Relaxed structures: I4/m Zr5Te4(100) on Cmcm Y3Ge4(001)

2 cells of Zr5Te4(100) on 4 of Y3Ge4(001), with [001] along [310]; the film is strained by +4.6% and −1.1% in the plane and −1.4% along its normal. The learned potential PET-MAD placed the film on the substrate, for up to three pairs of terminations. DFT then relaxed up to 6 Å on each side of the interface, with the rest of the substrate held and the rest of the film rigid, and the same atoms of each slab alone.

The interface (32 Ge, 24 Te, 24 Y and 30 Zr atoms), relaxed in r2SCAN+rVV10:
110
Lattice="6.0996 5.3167 0 -4.0664 10.6334 0 0 0 44.8" pbc="T T F"
Ge 2.034 4.736 6.957
Ge 0.001 10.053 6.957
Ge 4.068 10.053 6.957
Ge 2.034 15.37 6.957
Y 0 7.071 8.058
Y 4.067 7.071 8.058
Y -2.033 12.387 8.058
Y 2.034 12.387 8.058
Ge -0.005 4.052 8.296
Ge 4.062 4.052 8.296
Ge -2.038 9.369 8.296
Ge 2.029 9.369 8.296
Ge 0.003 2.366 10.218
Ge -2.03 7.683 10.218
Ge 2.036 7.683 10.218
Ge 0.003 13 10.218
Y 2.032 4.817 10.317
Y -0.001 10.134 10.317
Y 4.065 10.134 10.317
Y 2.032 15.45 10.317
Ge 0 4.041 12.27
Ge 4.066 4.041 12.27
Ge -2.033 9.358 12.27
Ge 2.033 9.358 12.27
Y 2.033 1.802 12.444
Y 0 7.119 12.444
Y 4.066 7.119 12.444
Y 2.033 12.435 12.444
Ge 0 0 13.818
Ge -2.033 5.317 13.818
Ge 2.033 5.317 13.818
Ge 0 10.633 13.818
Y -0.006 3.488 15.177
Y -2.046 8.84 15.188
Y 2.019 8.828 15.2
Y 0.005 14.119 15.179
Ge -0.05 6.571 15.328
Ge 4.089 6.572 15.328
Ge -2.026 11.892 15.356
Ge 2.075 11.912 15.381
Y 2.028 5.765 17.192
Y -0.017 0.505 17.326
Y 0.029 11.156 17.322
Ge 2.005 2.847 17.387
Y -2.031 5.854 17.387
Ge -0.078 8.187 17.371
Ge 4.087 8.214 17.381
Ge 1.962 13.591 17.431
Y 1.983 8.795 19.209
Y -1.987 8.914 19.38
Ge -2.014 11.864 19.361
Ge 4.049 6.402 19.486
Ge 2.162 12.033 19.531
Y -0.097 14.017 19.59
Y -0.031 3.218 19.66
Ge 1.776 5.51 20.024
Te 3.823 10.026 21.261
Te 0.126 8.055 21.43
Zr 3.076 7.251 22.043
Zr 0.407 5.183 22.341
Zr -2.211 7.165 22.834
Zr 1.34 10.193 22.902
Te -0.243 2.379 23.441
Te 2.912 4.967 23.792
Zr 0.87 7.315 24.228
Zr 3.917 9.9 24.241
Te -1.166 9.554 24.65
Te 1.899 12.222 24.838
Zr 0.623 4.37 25.599
Zr 3.798 7.122 25.609
Zr -1.568 7.06 26.215
Zr 1.409 9.633 26.188
Te 2.52 2.378 26.554
Te 5.589 5.053 26.562
Te 1.243 6.847 27.213
Te 4.293 9.506 27.213
Zr -1.789 10.264 27.531
Zr 1.261 12.922 27.531
Zr 0.055 2.126 28.151
Zr 3.105 4.784 28.151
Te -2.238 7.712 28.963
Te 0.812 10.37 28.963
Zr -1.168 12.594 29.533
Zr 1.882 15.252 29.533
Te 0.922 4.194 30.101
Te 3.972 6.853 30.101
Zr -1.369 9.769 30.92
Zr 1.68 12.427 30.92
Zr 0.471 1.638 31.535
Zr 3.521 4.296 31.535
Te 0.492 7.718 31.854
Te 3.541 10.376 31.854
Te -0.787 12.165 32.522
Te 2.263 14.824 32.522
Zr 0.262 4.908 32.878
Zr 3.312 7.566 32.878
Zr -1.984 7.471 33.507
Zr 1.065 10.129 33.507
Te -0.162 2.322 34.327
Te 2.888 4.98 34.327
Zr 0.884 7.273 34.821
Zr 3.934 9.931 34.821
Te -1.088 9.521 35.506
Te 1.962 12.18 35.506
Zr 0.577 4.546 36.114
Zr 3.627 7.205 36.114
Zr -1.456 6.87 36.738
Zr 1.594 9.528 36.738
Te 1.271 6.825 37.88
Te 4.321 9.484 37.88

The strained slab of I4/m Zr5Te4(100) alone (24 Te and 30 Zr atoms), relaxed in r2SCAN+rVV10:
54
Lattice="6.0996 5.3167 0 -4.0664 10.6334 0 0 0 30.24" pbc="T T F"
Te 0.432 7.747 6.827
Te 3.482 10.406 6.827
Zr 0.094 5.061 7.945
Zr 3.144 7.721 7.945
Zr -1.936 7.379 8.571
Zr 1.115 10.037 8.571
Te -0.269 2.401 9.188
Te 2.781 5.06 9.188
Zr 0.807 7.316 9.839
Zr 3.857 9.975 9.839
Te -1.192 9.597 10.331
Te 1.858 12.255 10.331
Zr 0.655 4.423 11.207
Zr 3.705 7.081 11.207
Zr -1.643 7.038 11.785
Zr 1.407 9.696 11.785
Te 2.498 2.398 12.148
Te 5.548 5.057 12.148
Te 1.215 6.857 12.8
Te 4.265 9.515 12.8
Zr -1.817 10.274 13.118
Zr 1.233 12.932 13.118
Zr 0.027 2.135 13.738
Zr 3.077 4.794 13.738
Te -2.266 7.722 14.55
Te 0.784 10.38 14.55
Zr -1.196 12.604 15.12
Zr 1.854 15.262 15.12
Te 0.894 4.204 15.688
Te 3.944 6.862 15.688
Zr -1.397 9.779 16.507
Zr 1.653 12.437 16.507
Zr 0.443 1.647 17.122
Zr 3.493 4.306 17.122
Te 0.464 7.727 17.441
Te 3.513 10.386 17.441
Te -0.815 12.175 18.109
Te 2.235 14.833 18.109
Zr 0.234 4.918 18.465
Zr 3.284 7.576 18.465
Zr -2.012 7.481 19.094
Zr 1.037 10.139 19.094
Te -0.19 2.332 19.914
Te 2.86 4.99 19.914
Zr 0.856 7.283 20.408
Zr 3.906 9.941 20.408
Te -1.116 9.531 21.093
Te 1.934 12.19 21.093
Zr 0.549 4.556 21.701
Zr 3.599 7.214 21.701
Zr -1.484 6.88 22.325
Zr 1.566 9.538 22.325
Te 1.243 6.835 23.467
Te 4.293 9.493 23.467

The interface (32 Ge, 24 Te, 24 Y and 30 Zr atoms), relaxed in r2SCAN+rVV10:
110
Lattice="6.0996 5.3167 0 -4.0664 10.6334 0 0 0 44.8" pbc="T T F"
Ge 0.001 2.484 7.167
Y 2.034 4.714 7.233
Ge -2.032 7.801 7.167
Ge 2.034 7.801 7.167
Y 0 10.031 7.233
Y 4.067 10.031 7.233
Ge 0.001 13.118 7.167
Y 2.034 15.347 7.233
Ge -0.002 3.986 9.22
Ge 4.065 3.986 9.22
Ge -2.035 9.303 9.22
Ge 2.032 9.303 9.22
Y 0 7.059 9.388
Y 4.067 7.059 9.388
Y -2.033 12.376 9.388
Y 2.034 12.376 9.388
Ge 2.033 5.274 10.74
Ge 0 10.59 10.74
Ge 4.066 10.59 10.74
Ge 2.033 15.907 10.74
Y 0 3.515 12.152
Y -2.033 8.831 12.152
Y 2.033 8.832 12.152
Y 0 14.148 12.152
Ge 0 6.592 12.326
Ge 4.066 6.592 12.326
Ge -2.033 11.909 12.326
Ge 2.033 11.909 12.326
Y 0 0.484 14.33
Ge 2.033 2.901 14.33
Y -2.033 5.801 14.33
Y 2.033 5.801 14.33
Ge 0 8.218 14.33
Ge 4.066 8.218 14.33
Y 0 11.118 14.33
Ge 2.033 13.535 14.33
Ge 0.046 6.597 16.209
Ge 4.049 6.612 16.239
Ge -1.995 11.897 16.311
Ge 1.93 11.885 16.345
Y 2.027 8.84 16.45
Y -0.002 3.506 16.569
Y -2.083 8.803 16.673
Y 0.003 14.124 16.675
Ge -2.045 5.612 17.463
Ge -0.038 10.133 18.332
Ge 1.946 4.511 18.628
Ge 2.09 15.178 18.89
Y 4.074 6.605 19.043
Y 0.12 6.95 19.001
Ge 2.228 9.424 19.261
Y -1.95 12.042 19.308
Y 2.137 12.237 19.359
Ge -0.057 3.247 19.547
Ge 3.973 3.575 19.984
Ge -1.802 9.094 20.104
Te -1.243 5.483 21.179
Te 2.104 7.491 21.23
Zr 1.718 4.683 21.565
Zr 4.933 7.968 22.025
Zr -0.517 7.95 22.441
Zr 2.496 10.05 22.572
Te 4.321 5.282 23.302
Te 1.373 2.511 23.459
Zr -0.615 4.862 23.956
Zr 2.292 7.419 24.035
Te 3.387 12.404 24.382
Te 0.367 9.764 24.525
Zr 2.222 4.655 25.332
Zr 5.236 7.268 25.378
Zr -0.157 7.189 25.912
Zr 2.995 9.912 25.947
Te -3.079 10.564 26.294
Te -0.012 13.227 26.292
Te -0.292 4.394 26.947
Te 2.758 7.053 26.947
Zr -0.274 10.47 27.265
Zr 2.776 13.128 27.265
Zr 1.571 2.331 27.884
Zr 4.62 4.989 27.884
Te -0.722 7.918 28.697
Te 2.328 10.576 28.697
Zr -2.702 10.141 29.267
Zr 0.348 12.799 29.267
Te -0.612 1.741 29.835
Te 2.437 4.4 29.835
Zr 0.146 9.975 30.653
Zr 3.196 12.633 30.653
Zr 1.986 1.843 31.268
Zr 5.036 4.502 31.268
Te -1.043 5.265 31.588
Te 2.007 7.923 31.588
Te -2.322 9.713 32.256
Te 0.728 12.371 32.256
Zr 1.777 5.114 32.612
Zr 4.827 7.772 32.612
Zr -0.469 7.676 33.241
Zr 2.581 10.335 33.241
Te 1.354 2.527 34.061
Te 4.404 5.186 34.061
Zr -0.65 4.82 34.555
Zr 2.4 7.479 34.555
Te -2.622 7.069 35.239
Te 0.427 9.727 35.239
Zr 2.093 4.752 35.847
Zr 5.142 7.41 35.847
Zr 0.059 7.075 36.472
Zr 3.109 9.734 36.472
Te -0.263 4.372 37.613
Te 2.786 7.031 37.613

The interface (32 Ge, 24 Te, 24 Y and 30 Zr atoms), relaxed in r2SCAN+rVV10:
110
Lattice="6.0996 5.3167 0 -4.0664 10.6334 0 0 0 44.8" pbc="T T F"
Y 2.035 1.813 7.232
Ge -0.003 3.953 7.239
Ge 4.063 3.953 7.239
Y 0.002 7.129 7.232
Y 4.068 7.129 7.232
Ge -2.036 9.269 7.239
Ge 2.03 9.269 7.239
Y 2.035 12.446 7.232
Ge 0.002 2.357 9.264
Y 2.033 4.748 9.292
Ge -2.031 7.674 9.264
Ge 2.035 7.674 9.264
Y 0 10.065 9.292
Y 4.067 10.065 9.292
Ge 0.002 12.99 9.264
Y 2.033 15.382 9.292
Ge -0.001 4.021 11.322
Ge 4.066 4.021 11.322
Ge -2.034 9.338 11.322
Ge 2.032 9.338 11.322
Y 2.034 1.777 11.469
Y 0 7.093 11.469
Y 4.067 7.093 11.469
Y 2.034 12.41 11.469
Ge 0 0 12.852
Ge -2.033 5.317 12.852
Ge 2.033 5.317 12.852
Ge 0 10.633 12.852
Y 0 3.515 14.226
Y -2.033 8.831 14.226
Y 2.033 8.832 14.226
Y 0 14.148 14.226
Ge 0 6.592 14.4
Ge 4.066 6.592 14.4
Ge -2.033 11.909 14.4
Ge 2.033 11.909 14.4
Y 0.034 0.46 16.356
Ge 2.051 2.862 16.406
Y -2.03 5.83 16.391
Y 2.022 5.786 16.371
Ge 4.043 8.225 16.375
Ge -0.034 8.263 16.428
Y -0.009 11.134 16.408
Ge 2.05 13.539 16.412
Ge 4.095 6.526 18.263
Y -0.028 3.501 18.416
Ge 0.074 6.675 18.464
Y 2.064 8.932 18.529
Ge -2.02 11.954 18.536
Ge 1.96 12.03 18.501
Y -2.058 8.923 18.636
Y 0.036 14.163 18.613
Ge 2.091 5.337 19.53
Ge -2.058 5.763 19.453
Ge -0.082 0.456 19.842
Ge 0.026 10.928 19.82
Te 3.017 7.633 21.111
Te 0.053 4.132 21.302
Zr 0.144 7.097 21.429
Zr 3.326 10.287 21.921
Zr 2.502 5.114 22.471
Zr 5.382 7.05 22.475
Te 0.672 9.816 23.225
Te -2.259 7.38 23.331
Zr -0.396 5.019 23.951
Zr 2.659 7.672 23.965
Te 1.602 2.7 24.353
Te 4.59 5.331 24.538
Zr -0.164 7.887 25.324
Zr 2.846 10.487 25.28
Zr -0.909 2.604 25.901
Zr 1.995 5.217 25.908
Te 1 12.532 26.237
Te -2.05 9.89 26.264
Te -0.767 5.424 26.912
Te 2.283 8.083 26.912
Zr 2.265 2.008 27.23
Zr 5.314 4.666 27.23
Zr -2.629 7.488 27.849
Zr 0.42 10.146 27.849
Te -0.337 1.901 28.662
Te 2.713 4.56 28.662
Zr -2.423 10.311 29.232
Zr 0.627 12.969 29.232
Te -0.446 8.077 29.8
Te 2.603 10.736 29.8
Zr 1.845 2.503 30.618
Zr 4.895 5.161 30.618
Zr -3.045 7.976 31.233
Zr 0.004 10.634 31.233
Te -0.016 4.554 31.553
Te 3.034 7.212 31.553
Te -2.804 10.74 32.221
Te 0.246 13.398 32.221
Zr 0.214 7.364 32.577
Zr 3.264 10.022 32.577
Zr -0.59 2.143 33.206
Zr 2.46 4.801 33.206
Te -2.413 7.291 34.026
Te 0.637 9.95 34.026
Zr -0.409 4.999 34.52
Zr 2.641 7.657 34.52
Te 1.564 2.75 35.205
Te 4.614 5.409 35.205
Zr -0.102 7.725 35.812
Zr 2.948 10.384 35.812
Zr 1.932 5.402 36.437
Zr 4.981 8.06 36.437
Te -0.795 5.446 37.578
Te 2.254 8.105 37.578
